Relaxed structures from a DFT study of a free-standing (100) film of 6 cation layers cut from monoclinic (P21/c) Hf0.5Zr0.5O2; Hf and Zr in alternate planes, at +3% biaxial strain, bare

They can include metastable forms, forms that only their symmetry keeps from distorting, and reference structures, such as a clean host or a free molecule. Many lattices were held, and may come from another functional. Learned potentials proposed many of the starting structures, and made any amorphous part.

A bulk crystal (Hf0.5Zr0.5O2), relaxed in r2SCAN+rVV10 with the lattice of the film's plane held:
{"group": "P2_1", "cell": {"a": 4.993, "b": 5.365, "c": 5.427, "beta": 99.24}, "sites": [["Hf", "2a", 0.2783, 0.0471, 0.9616], ["O", "2a", 0.0687, 0.334, 0.0936], ["O", "2a", 0.0734, 0.1613, 0.5964], ["O", "2a", 0.4458, 0.7625, 0.2215], ["O", "2a", 0.4463, 0.741, 0.7261], ["Zr", "2a", 0.2781, 0.4541, 0.4618]]}

A film (6 Hf, 24 O and 6 Zr atoms), relaxed in r2SCAN+rVV10:
36
Lattice="5.3651 0 0 0 5.4265 0 0 0 28" pbc="T T F"
O 0.989 1.538 7.007
O 1.582 4.244 6.996
Zr 2.236 0.422 7.981
Hf 0.376 3.135 8.074
O 3.945 1.705 8.741
O 4.087 4.38 8.741
O 1.387 1.933 9.448
O 1.277 4.623 9.446
Zr 5.049 0.477 10.163
Hf 2.957 3.191 10.164
O 4.457 2.294 11.19
O 3.535 4.992 11.171
O 0.829 0.503 11.909
O 1.791 3.205 11.889
Hf 0.252 2.319 12.911
Zr 2.395 5.034 12.909
O 3.951 0.901 13.729
O 4.075 3.589 13.727
O 1.393 1.111 14.273
O 1.268 3.799 14.271
Hf 2.934 2.381 15.089
Zr 5.078 5.093 15.091
O 4.474 1.496 16.11
O 3.513 4.198 16.092
O 1.774 2.408 16.81
O 0.852 5.136 16.829
Hf 0.275 1.51 17.835
Zr 2.367 4.226 17.837
O 3.96 0.078 18.554
O 4.07 2.768 18.552
O 1.406 0.322 19.258
O 1.264 2.998 19.259
Hf 3.06 1.565 19.926
Zr 4.92 4.279 20.019
O 4.266 0.456 21.004
O 3.675 3.162 20.994
